Relaxed surfaces of BAl11Mg4Ge4N20 (P1)

Miller indices refer to the conventional cell with roughly a = 6.3 Å, b = 5.0 Å, c = 13.6 Å, alpha = 90.0°, beta = 96.7°, gamma = 90.0°. A slab's termination, or an adsorbate's site, needn't be the most stable one. Unless it was free, the lattice is the bulk crystal's, which may come from another functional.

A (001) slab (11 Al, 1 B, 4 Ge, 4 Mg and 20 N atoms), relaxed in r2SCAN with the first 15 atoms held:
40
Lattice="5.0071 0 0 -0.007 6.2986 0 0 0 26.0384" pbc="T T F"
Ge 0.009 1.553 10.591
Mg 4.965 4.764 10.649
N 2.053 4.753 10.752
N 4.555 1.531 12.426
Mg 2.466 1.551 12.47
Ge 2.523 4.716 12.561
N 4.379 4.703 12.62
Al 0.003 3.125 13.414
Al 0.005 6.271 13.42
N 1.883 3.224 13.451
N 1.881 6.189 13.473
N 4.413 0.001 15.2
Al 2.501 3.139 15.225
N 4.407 3.106 15.228
Al 2.504 6.269 15.243
Mg 2.532 1.511 7.122
N 4.559 1.381 7.269
Ge 2.568 4.822 7.465
N 4.339 4.9 7.459
Al 4.972 3.067 7.95
B 4.942 0.116 8.001
N 1.865 3.246 7.975
N 1.606 6.233 8.056
N 4.395 0.109 9.598
Al 2.506 0.025 9.778
N 4.384 3.059 9.758
Al 2.524 3.166 9.802
N 1.865 1.59 10.522
Al 0.022 4.696 16.043
Al 0.023 1.559 16.067
N 1.912 1.559 16.082
N 1.914 4.699 16.12
N 4.377 1.483 17.875
N 4.375 4.767 17.861
Al 2.484 1.612 17.966
Al 2.481 4.642 17.974
Ge 0.141 6.272 18.433
N 1.868 6.278 18.689
N 2.034 3.124 18.825
Mg 0.044 3.127 18.881

A (10-1) slab (22 Al, 2 B, 8 Ge, 8 Mg and 40 N atoms), relaxed in r2SCAN with the first 28 atoms held:
80
Lattice="5.0071 0 0 0.0051 14.2803 0 0 0 26.1903" pbc="T T F"
N 4.39 3.223 11.224
N 1.887 7.937 11.213
Al 2.505 3.207 11.315
Al 0.01 7.959 11.307
N 1.904 4.905 11.932
Al 5.005 4.889 11.896
Ge 2.466 0.057 11.981
N 4.362 14.097 12.021
N 2.047 1.799 12.514
Mg 4.958 1.753 12.527
Al 2.478 11.432 12.549
N 4.383 11.579 12.729
N 1.6 13.039 12.998
Mg 2.464 8.336 13.111
N 4.553 8.385 13.107
B 5.003 13.023 13.083
Al 2.499 5.213 13.703
N 4.406 5.22 13.671
Ge 0.007 10.11 13.732
N 1.863 10.17 13.778
Al 2.506 2.18 14.316
Al 5.008 6.927 14.286
N 4.38 2.198 14.407
N 1.881 6.86 14.367
N 4.559 13.38 14.767
Al 0.001 3.89 14.912
N 1.901 3.863 14.874
Mg 2.44 13.352 14.855
N 4.542 10.38 7.147
Mg 2.537 10.473 7.124
N 4.394 7.282 7.8
N 1.854 12.231 7.807
Ge 0.14 11.851 7.934
Al 2.647 7.336 8.051
Al 5.005 8.95 8.276
N 4.391 4.231 8.401
N 1.89 8.959 8.381
Al 2.626 4.286 8.623
Mg 2.491 1.093 8.929
N 1.894 5.92 8.937
Al 4.998 5.925 8.888
N 4.502 1.17 9.039
N 4.348 12.497 9.421
Ge 4.982 2.844 9.477
N 1.852 2.943 9.538
Al 2.489 12.416 9.533
N 4.396 9.244 10.093
Ge 2.543 9.315 10.13
Al 4.995 14.094 10.167
N 1.862 14.001 10.269
N 4.418 6.258 10.741
N 2.055 10.993 10.745
Al 2.526 6.249 10.765
Mg 4.96 11.09 10.807
Ge 0.026 0.78 15.437
N 4.368 10.37 15.423
N 1.87 0.905 15.511
Al 2.5 10.332 15.525
N 4.362 7.142 16.053
Ge 2.5 7.196 16.115
Al 4.995 12.017 16.058
N 1.861 11.936 16.183
Al 2.478 4.157 16.739
N 4.383 4.192 16.717
N 2.033 8.883 16.708
Mg 4.957 8.966 16.82
Al 0.111 5.822 17.026
N 4.369 1.124 17.19
N 1.883 5.871 17.22
Al 2.475 1.121 17.334
Al 0.127 2.734 17.561
N 1.872 2.811 17.813
N 4.333 12.124 17.894
Ge 2.412 12.345 17.941
Al 2.541 9.593 18.371
B 5.008 10.889 18.54
N 2.013 14.018 18.453
Mg 4.997 13.956 18.517
N 4.299 9.646 18.607
N 1.452 10.969 18.813

A (101) slab (22 Al, 2 B, 8 Ge, 8 Mg and 40 N atoms), relaxed in r2SCAN with the first 40 atoms held:
80
Lattice="5.0071 0 0 -0.0089 15.624 0 0 0 23.7529" pbc="T T F"
N 1.863 11.853 9.85
N 1.908 5.415 9.927
Al 0.008 5.462 9.931
Al 0.01 8.538 9.932
N 1.887 8.452 9.887
Ge 0.007 11.778 9.866
N 2.054 2.28 9.968
Mg 4.965 2.26 10.011
Al 4.991 14.806 9.958
N 1.864 14.859 10.079
N 4.363 13.248 10.742
Al 2.513 3.899 10.846
Mg 2.464 10.156 10.814
N 4.553 10.184 10.775
Ge 2.473 0.744 10.948
N 4.387 3.98 10.892
Al 2.509 6.964 10.851
N 4.412 7.017 10.856
Al 2.499 13.286 10.867
N 4.363 0.62 11.157
N 1.601 0.677 12.597
Ge 0.015 3.869 12.627
N 1.87 3.992 12.596
Al 0.001 10.137 12.649
B 5.005 0.732 12.664
Al -0.002 6.995 12.65
N 1.904 7.034 12.662
N 2.051 13.256 12.709
Mg 4.963 13.35 12.667
N 1.881 10.155 12.753
N 4.561 2.245 13.484
N 4.39 5.404 13.483
N 4.406 8.561 13.549
Al 2.471 14.917 13.528
N 4.376 15.15 13.533
Mg 2.442 2.294 13.562
Al 2.505 5.463 13.554
Al 2.499 8.581 13.576
N 4.377 11.619 13.61
Ge 2.521 11.676 13.591
N 1.889 0.803 7.171
Mg -0.006 10.264 7.201
N 1.877 3.871 7.342
N 1.877 6.99 7.278
N 2.018 10.113 7.285
N 1.468 13.136 7.275
Ge 0.189 0.651 7.418
Al 0.125 3.819 7.463
Al 0.108 6.976 7.489
B 0.163 13.251 7.678
N 4.362 2.204 7.94
Al 2.479 2.303 8.043
Al 2.415 11.751 8.012
Mg 2.463 14.684 7.986
Al 2.473 5.428 8.082
N 4.385 5.386 8.097
N 4.361 8.491 8.125
Ge 2.473 8.565 8.077
N 4.32 12.041 8.097
N 4.517 14.693 8.076
N 1.845 11.64 15.347
N 1.827 15.009 15.319
Al 4.976 2.292 15.415
N 2.01 5.465 15.423
N 1.859 8.571 15.395
Al 4.967 11.725 15.424
Ge 4.955 14.903 15.356
Mg 4.984 5.526 15.529
Al 4.961 8.634 15.497
N 1.832 2.391 15.601
Al 2.617 10.13 16.018
Al 2.607 0.816 16.083
Ge 2.682 3.913 16.063
Al 2.658 7.083 16.106
N 4.489 13.358 16.132
N 4.367 0.774 16.243
N 4.361 10.208 16.248
Mg 2.492 13.312 16.244
N 4.379 3.776 16.304
N 4.372 7.169 16.384

A (100) slab (22 Al, 2 B, 8 Ge, 8 Mg and 40 N atoms), relaxed in r2SCAN with the first 32 atoms held:
80
Lattice="5.0071 0 0 -0.0019 13.5774 0 0 0 26.4675" pbc="T T F"
N 2.058 11.57 10.994
Mg 4.97 11.673 10.993
N 4.384 9.709 11.164
Ge 2.528 9.769 11.17
N 1.908 6.238 11.56
Al 0.008 6.279 11.583
Al 2.513 4.481 11.796
N 4.387 4.537 11.87
N 1.601 0.828 12.11
B 5.005 0.851 12.193
Al 2.478 12.764 12.41
N 4.383 12.975 12.507
N 1.887 9.037 12.739
Al 0.01 9.098 12.815
Al 2.509 7.288 13.027
N 4.412 7.335 13.053
Ge 0.015 3.741 13.415
N 1.87 3.865 13.436
Mg 2.442 1.923 13.642
N 4.561 1.909 13.55
Ge 0.007 12.093 14.052
N 1.863 12.168 14.067
N 4.553 10.269 14.246
Mg 2.464 10.227 14.271
N 1.904 6.627 14.714
Al 5.005 6.596 14.688
N 4.39 4.804 14.814
Al 2.505 4.83 14.903
Al 4.993 1.254 15.348
N 4.363 13.09 15.443
N 1.866 1.254 15.48
Al 2.499 13.075 15.572
N 1.865 3.105 7.158
Mg 2.493 1.218 7.401
Ge 0.157 2.906 7.444
N 4.485 1.282 7.538
N 1.852 11.353 7.798
Mg 2.511 9.448 7.957
N 4.527 9.415 8.02
Ge 0.136 11.082 8.064
Al 2.489 4.174 8.536
N 4.363 4.194 8.465
N 1.888 5.909 8.532
Al 0.13 5.829 8.67
Al 5.001 0.493 9.135
N 4.346 12.323 9.119
N 1.868 0.476 9.212
Al 2.483 12.295 9.263
Al 0.009 8.715 9.688
N 1.89 8.717 9.775
Al 2.495 6.944 9.909
N 4.391 6.943 9.91
N 2.071 3.35 10.302
Mg 4.944 3.301 10.374
Ge 2.469 1.542 10.608
N 4.366 1.334 10.784
Al 5.001 9.474 15.941
N 4.409 7.683 16.145
N 1.883 9.475 16.09
Al 2.506 7.692 16.161
N 2.026 4.098 16.597
Mg 4.962 4.09 16.725
N 4.342 2.132 16.917
Ge 2.448 2.316 16.878
N 2.035 12.329 17.286
Mg 4.955 12.431 17.335
N 4.373 10.479 17.44
Ge 2.515 10.557 17.483
Al 2.638 5.289 17.879
N 1.872 6.977 17.862
Al 4.971 6.918 17.951
B 0.009 1.336 18.059
N 4.356 5.255 18.177
N 1.469 1.536 18.273
Al 2.551 0.089 18.491
N 4.312 0.252 18.666
Al 0.096 9.629 18.889
Al 2.618 8.17 19.072
N 1.872 9.837 19.064
N 4.372 8.077 19.297
